Relaxed crystal structures

AgCuZnSiTeS3 (P1), relaxed in r2SCAN:
{"group": "P1", "cell": {"a": 5.687, "b": 5.75, "c": 6.453, "alpha": 65.2, "beta": 65.51, "gamma": 90.32}, "sites": [["Ag", "1a", 0, 0, 0], ["Si", "1a", 0.5356, 0.5353, 0.0166], ["Cu", "1a", 0.726, 0.2692, 0.5591], ["Zn", "1a", 0.2742, 0.7415, 0.5418], ["Te", "1a", 0.1448, 0.1605, 0.2857], ["S", "1a", 0.6169, 0.6085, 0.2839], ["S", "1a", 0.4323, 0.865, 0.7757], ["S", "1a", 0.8617, 0.4304, 0.7758]]}
